Relaxed crystal structures

SmBe2ScS5 (P-4m2), relaxed in r2SCAN+rVV10:
{"group": "P-4m2", "cell": {"a": 3.544, "c": 13.161}, "sites": [["Sm", "1a", 0, 0, 0], ["Be", "2g", 0, 0.5, 0.2304], ["Sc", "1d", 0, 0, 0.5], ["S", "1c", 0.5, 0.5, 0.5], ["S", "2e", 0, 0, 0.3031], ["S", "2f", 0.5, 0.5, 0.1187]]}

SmBe2ScS5 (C2221), relaxed in r2SCAN+rVV10:
{"group": "C222_1", "cell": {"a": 18.064, "b": 6.686, "c": 5.971}, "sites": [["Sm", "4a", 0.096, 0, 0], ["Sc", "4a", 0.2072, 0.5, 0], ["Be", "8c", 0.9004, 0.6543, 0.8844], ["S", "4b", 0, 0.2168, 0.25], ["S", "8c", 0.1052, 0.6454, 0.2632], ["S", "8c", 0.1948, 0.1993, 0.2643]]}

SmBe2ScS5 (Amm2), relaxed in r2SCAN+rVV10:
{"group": "Amm2", "cell": {"a": 9.782, "b": 3.646, "c": 55.447}, "sites": [["Sc", "4c", 0.2548, 0, 0], ["Sc", "4c", 0.243, 0, 0.6075], ["Sc", "4c", 0.2532, 0, 0.3925], ["Sm", "2a", 0, 0, 0.0534], ["Sm", "2b", 0.5, 0, 0.5558], ["Sm", "2b", 0.5, 0, 0.9462], ["Sm", "2a", 0, 0, 0.4462], ["Sm", "2b", 0.5, 0, 0.1562], ["Sm", "2a", 0, 0, 0.8418], ["Be", "2a", 0, 0, 0.1567], ["Be", "4c", 0.1671, 0, 0.7019], ["Be", "2b", 0.5, 0, 0.7064], ["Be", "2a", 0, 0, 0.2461], ["Be", "4c", 0.3303, 0, 0.248], ["Be", "4c", 0.165, 0, 0.7903], ["Be", "2b", 0.5, 0, 0.7929], ["Be", "4c", 0.3274, 0, 0.336], ["S", "2a", 0, 0, 0.9815], ["S", "2b", 0.5, 0, 0.0167], ["S", "2a", 0, 0, 0.5893], ["S", "2b", 0.5, 0, 0.6184], ["S", "2a", 0, 0, 0.3778], ["S", "2b", 0.5, 0, 0.4072], ["S", "4c", 0.1815, 0, 0.528], ["S", "4c", 0.3131, 0, 0.4679], ["S", "4c", 0.1866, 0, 0.1368], ["S", "4c", 0.3037, 0, 0.075], ["S", "4c", 0.1914, 0, 0.9213], ["S", "4c", 0.2983, 0, 0.8578], ["S", "2a", 0, 0, 0.6791], ["S", "4c", 0.3427, 0, 0.6828], ["S", "4c", 0.1673, 0, 0.2245], ["S", "2b", 0.5, 0, 0.2276], ["S", "2a", 0, 0, 0.7682], ["S", "4c", 0.3342, 0, 0.77], ["S", "4c", 0.1633, 0, 0.313], ["S", "2b", 0.5, 0, 0.3152]]}

SmBe2ScS5 (Cm), relaxed in r2SCAN+rVV10:
{"group": "Cm", "cell": {"a": 12.437, "b": 3.644, "c": 57.678, "beta": 88.26}, "sites": [["Sm", "2a", 0, 0, 0], ["Sm", "2a", 0.4997, 0, 0.9211], ["Sm", "2a", 0.0194, 0, 0.8414], ["Sm", "2a", 0.5228, 0, 0.7615], ["Sm", "2a", 0.0419, 0, 0.6817], ["Sm", "2a", 0.5453, 0, 0.6018], ["Sm", "2a", 0.0644, 0, 0.5219], ["Sm", "2a", 0.5851, 0, 0.4398], ["Sc", "2a", 0.7347, 0, 0.0435], ["Sc", "2a", 0.7478, 0, 0.9614], ["Sc", "2a", 0.7598, 0, 0.8814], ["Sc", "2a", 0.7711, 0, 0.8015], ["Sc", "2a", 0.7823, 0, 0.7216], ["Sc", "2a", 0.7936, 0, 0.6417], ["Sc", "2a", 0.8049, 0, 0.5619], ["Sc", "2a", 0.8191, 0, 0.4823], ["Be", "2a", 0.6251, 0, 0.109], ["Be", "2a", 0.0114, 0, 0.1545], ["Be", "2a", 0.3993, 0, 0.1995], ["Be", "2a", 0.7878, 0, 0.2446], ["Be", "2a", 0.1764, 0, 0.2896], ["Be", "2a", 0.5658, 0, 0.3345], ["Be", "2a", 0.9545, 0, 0.3787], ["Be", "2a", 0.3522, 0, 0.4216], ["Be", "2a", 0.4963, 0, 0.0583], ["Be", "2a", 0.89, 0, 0.1025], ["Be", "2a", 0.2782, 0, 0.1472], ["Be", "2a", 0.6671, 0, 0.1924], ["Be", "2a", 0.0554, 0, 0.2375], ["Be", "2a", 0.4436, 0, 0.2827], ["Be", "2a", 0.8312, 0, 0.3279], ["Be", "2a", 0.2187, 0, 0.3737], ["S", "2a", 0.6653, 0, 0.0014], ["S", "2a", 0.8346, 0, 0.9213], ["S", "2a", 0.6847, 0, 0.8414], ["S", "2a", 0.8575, 0, 0.7616], ["S", "2a", 0.7071, 0, 0.6817], ["S", "2a", 0.88, 0, 0.6018], ["S", "2a", 0.7296, 0, 0.522], ["S", "2a", 0.8991, 0, 0.4413], ["S", "2a", 0.1093, 0, 0.9514], ["S", "2a", 0.1178, 0, 0.891], ["S", "2a", 0.1318, 0, 0.7919], ["S", "2a", 0.1404, 0, 0.7313], ["S", "2a", 0.1543, 0, 0.6321], ["S", "2a", 0.163, 0, 0.5716], ["S", "2a", 0.1808, 0, 0.4719], ["S", "2a", 0.3876, 0, 0.9709], ["S", "2a", 0.4018, 0, 0.8717], ["S", "2a", 0.4103, 0, 0.8112], ["S", "2a", 0.4243, 0, 0.712], ["S", "2a", 0.4328, 0, 0.6515], ["S", "2a", 0.4469, 0, 0.5523], ["S", "2a", 0.4575, 0, 0.4916], ["S", "2a", 0.3773, 0, 0.0327], ["S", "2a", 0.7501, 0, 0.0847], ["S", "2a", 0.1346, 0, 0.1291], ["S", "2a", 0.5233, 0, 0.1743], ["S", "2a", 0.9117, 0, 0.2193], ["S", "2a", 0.3003, 0, 0.2644], ["S", "2a", 0.6891, 0, 0.3093], ["S", "2a", 0.0792, 0, 0.354], ["S", "2a", 0.4719, 0, 0.3972], ["S", "2a", 0.0824, 0, 0.0469], ["S", "2a", 0.474, 0, 0.0933], ["S", "2a", 0.8622, 0, 0.1384], ["S", "2a", 0.2505, 0, 0.1834], ["S", "2a", 0.6388, 0, 0.2285], ["S", "2a", 0.027, 0, 0.2736], ["S", "2a", 0.4153, 0, 0.3189], ["S", "2a", 0.8019, 0, 0.3642], ["S", "2a", 0.1972, 0, 0.4113]]}

SmBe2ScS5 (Cm), relaxed in r2SCAN+rVV10:
{"group": "Cm", "cell": {"a": 12.497, "b": 3.657, "c": 14.654, "beta": 101.01}, "sites": [["Sm", "2a", 0, 0, 0], ["Sm", "2a", 0.4318, 0, 0.6764], ["Sc", "2a", 0.7795, 0, 0.1731], ["Sc", "2a", 0.7109, 0, 0.8471], ["Be", "2a", 0.5557, 0, 0.234], ["Be", "2a", 0.7416, 0, 0.4302], ["Be", "2a", 0.9992, 0, 0.4143], ["Be", "2a", 0.1818, 0, 0.6039], ["S", "2a", 0.6657, 0, 0.0057], ["S", "2a", 0.4114, 0, 0.1305], ["S", "2a", 0.1312, 0, 0.1892], ["S", "2a", 0.8442, 0, 0.3366], ["S", "2a", 0.5725, 0, 0.3756], ["S", "2a", 0.2754, 0, 0.506], ["S", "2a", 0.0163, 0, 0.5635], ["S", "2a", 0.7489, 0, 0.6827], ["S", "2a", 0.0622, 0, 0.8047], ["S", "2a", 0.3588, 0, 0.8829]]}

SmBe2ScS5 (Cmc21), relaxed in r2SCAN+rVV10:
{"group": "Cmc2_1", "cell": {"a": 3.634, "b": 11.966, "c": 15.179}, "sites": [["Sm", "4a", 0, 0.5144, 0.004], ["Sc", "4a", 0, 0.2708, 0.1591], ["Be", "4a", 0, 0.5413, 0.2989], ["Be", "4a", 0, 0.2612, 0.4087], ["S", "4a", 0, 0.1995, 0.9893], ["S", "4a", 0, 0.6266, 0.1808], ["S", "4a", 0, 0.9047, 0.1064], ["S", "4a", 0, 0.3696, 0.3056], ["S", "4a", 0, 0.092, 0.3762]]}

SmBe2ScS5 (Cm), relaxed in r2SCAN+rVV10:
{"group": "Cm", "cell": {"a": 11.779, "b": 3.654, "c": 60.742, "beta": 94.19}, "sites": [["Sm", "2a", 0, 0, 0], ["Sm", "2a", 0.465, 0, 0.9227], ["Sm", "2a", 0.94, 0, 0.8449], ["Sm", "2a", 0.4063, 0, 0.7671], ["Sm", "2a", 0.8813, 0, 0.6893], ["Sm", "2a", 0.3482, 0, 0.6116], ["Sm", "2a", 0.8224, 0, 0.5343], ["Sm", "2a", 0.289, 0, 0.4611], ["Sc", "2a", 0.7649, 0, 0.0399], ["Sc", "2a", 0.7326, 0, 0.9616], ["Sc", "2a", 0.7026, 0, 0.8837], ["Sc", "2a", 0.6731, 0, 0.8059], ["Sc", "2a", 0.6439, 0, 0.7281], ["Sc", "2a", 0.6144, 0, 0.6504], ["Sc", "2a", 0.5855, 0, 0.5728], ["Sc", "2a", 0.5515, 0, 0.4951], ["Be", "2a", 0.0601, 0, 0.08], ["Be", "2a", 0.7933, 0, 0.1049], ["Be", "2a", 0.5275, 0, 0.1274], ["Be", "2a", 0.2603, 0, 0.1515], ["Be", "2a", 0.9935, 0, 0.1745], ["Be", "2a", 0.7265, 0, 0.1982], ["Be", "2a", 0.4597, 0, 0.2215], ["Be", "2a", 0.1928, 0, 0.245], ["Be", "2a", 0.9259, 0, 0.2684], ["Be", "2a", 0.659, 0, 0.2919], ["Be", "2a", 0.3922, 0, 0.3152], ["Be", "2a", 0.1252, 0, 0.3388], ["Be", "2a", 0.8584, 0, 0.362], ["Be", "2a", 0.5915, 0, 0.3859], ["Be", "2a", 0.323, 0, 0.4081], ["Be", "2a", 0.052, 0, 0.4329], ["S", "2a", 0.6742, 0, 0.0003], ["S", "2a", 0.7924, 0, 0.9221], ["S", "2a", 0.6123, 0, 0.8444], ["S", "2a", 0.7337, 0, 0.7666], ["S", "2a", 0.5537, 0, 0.6888], ["S", "2a", 0.6749, 0, 0.611], ["S", "2a", 0.4954, 0, 0.5332], ["S", "2a", 0.5978, 0, 0.4515], ["S", "2a", 0.087, 0, 0.9515], ["S", "2a", 0.0628, 0, 0.8925], ["S", "2a", 0.0272, 0, 0.7958], ["S", "2a", 0.004, 0, 0.7369], ["S", "2a", 0.969, 0, 0.6402], ["S", "2a", 0.9446, 0, 0.5812], ["S", "2a", 0.9116, 0, 0.4857], ["S", "2a", 0.3798, 0, 0.9697], ["S", "2a", 0.3408, 0, 0.8736], ["S", "2a", 0.3196, 0, 0.8147], ["S", "2a", 0.2821, 0, 0.718], ["S", "2a", 0.2612, 0, 0.6591], ["S", "2a", 0.2224, 0, 0.5622], ["S", "2a", 0.2001, 0, 0.5033], ["S", "2a", 0.3997, 0, 0.0274], ["S", "2a", 0.1283, 0, 0.0491], ["S", "2a", 0.8817, 0, 0.0769], ["S", "2a", 0.6127, 0, 0.0981], ["S", "2a", 0.3447, 0, 0.1226], ["S", "2a", 0.0781, 0, 0.1454], ["S", "2a", 0.811, 0, 0.1692], ["S", "2a", 0.5442, 0, 0.1924], ["S", "2a", 0.2772, 0, 0.216], ["S", "2a", 0.0104, 0, 0.2393], ["S", "2a", 0.7435, 0, 0.2628], ["S", "2a", 0.4766, 0, 0.2861], ["S", "2a", 0.2097, 0, 0.3097], ["S", "2a", 0.9429, 0, 0.3329], ["S", "2a", 0.6758, 0, 0.3567], ["S", "2a", 0.4093, 0, 0.3796], ["S", "2a", 0.1411, 0, 0.4038], ["S", "2a", 0.8735, 0, 0.4266]]}

SmScS3 (Cmcm), relaxed in r2SCAN+rVV10:
{"group": "Cmcm", "cell": {"a": 3.764, "b": 12.12, "c": 9.215}, "sites": [["Sc", "4a", 0, 0, 0], ["Sm", "4c", 0, 0.2538, 0.25], ["S", "4c", 0, 0.9195, 0.25], ["S", "8f", 0, 0.6406, 0.0604]]}

SmBe2ScS5 (Pnma), relaxed in r2SCAN+rVV10:
{"group": "Pnma", "cell": {"a": 9.005, "b": 3.655, "c": 19.939}, "sites": [["Sm", "4c", 0.0395, 0.25, 0.1132], ["Be", "4c", 0.3249, 0.25, 0.7697], ["Be", "4c", 0.3961, 0.25, 0.1646], ["Sc", "4c", 0.3278, 0.25, 0.9641], ["S", "4c", 0.0525, 0.25, 0.2626], ["S", "4c", 0.1804, 0.25, 0.855], ["S", "4c", 0.2358, 0.25, 0.6726], ["S", "4c", 0.3465, 0.25, 0.5106], ["S", "4c", 0.4927, 0.25, 0.0712]]}
